Relaxed surfaces of Rh9In3Sn8K3 (P-6m2)

Miller indices refer to the conventional cell with roughly a = 5.5 Å, c = 23.4 Å. A slab's termination, or an adsorbate's site, needn't be the most stable one. Unless it was free, the lattice is the bulk crystal's, which may come from another functional.

A (0001) slab (3 In, 3 K, 9 Rh and 8 Sn atoms), relaxed in r2SCAN+rVV10 with the first 12 atoms held:
23
Lattice="5.6253 0 0 -2.8127 4.8717 0 0 0 33.1493" pbc="T T F"
Sn 0 3.248 13.243
Sn 2.813 1.624 13.251
In 0 0 15.363
Rh -1.404 2.437 15.363
Rh 1.404 2.437 15.363
Rh 0 4.869 15.363
Sn 2.813 1.624 17.474
Sn 0 3.248 17.482
In 0 0 19.468
Rh 2.813 0.003 19.593
Rh 1.409 2.435 19.593
Rh 4.217 2.435 19.593
K 0 0 7.414
Sn 2.813 1.624 8.998
Sn 0 3.248 9.006
Rh 2.813 0.002 11.135
Rh 1.408 2.435 11.135
Rh 4.217 2.435 11.135
In 0 0 11.188
Sn 2.813 1.624 21.729
Sn 0 3.248 21.716
K 0 0 22.993
K 0 3.248 25.425

A (0001) slab (6 In, 6 K, 18 Rh and 16 Sn atoms), relaxed in r2SCAN+rVV10:
46
Lattice="5.6253 0 0 0 9.7434 0 0 0 35.573" pbc="T T F"
K 2.813 8.404 7.836
K 2.813 4.729 9.779
K 0 0.083 10.172
Sn 2.813 1.635 11.431
Sn 0 3.287 11.445
Sn 0 6.459 11.41
Sn 2.813 8.058 11.42
Rh 2.813 9.728 13.532
Rh 1.404 2.427 13.56
Rh 4.222 2.427 13.56
Rh 0 4.867 13.589
In 2.813 4.861 13.612
Rh 1.401 7.295 13.555
Rh 4.224 7.295 13.555
In 0 9.734 13.666
Sn 2.813 1.608 15.665
Sn 0 3.235 15.677
Sn 0 6.492 15.681
Sn 2.813 8.106 15.665
Rh 1.406 2.424 17.787
Rh 4.22 2.424 17.787
Rh 0 4.86 17.794
In 2.813 4.86 17.785
Rh 1.407 7.296 17.786
Rh 4.218 7.296 17.786
In 0 9.731 17.788
Rh 2.813 9.731 17.779
Sn 2.813 1.62 19.892
Sn 0 3.235 19.908
Sn 0 6.479 19.908
Sn 2.813 8.107 19.896
In 2.813 4.862 21.907
Rh 1.412 2.423 22.018
Rh 4.214 2.423 22.018
Rh 0 4.856 22.041
Rh 1.409 7.298 22.013
Rh 4.216 7.298 22.013
In 0 9.732 21.961
Rh 2.813 9.739 21.984
Sn 0 6.506 24.142
Sn 2.813 8.158 24.128
Sn 2.813 1.587 24.163
Sn 0 3.186 24.153
K 2.813 4.955 25.4
K 0 9.601 25.794
K 0 3.532 27.737
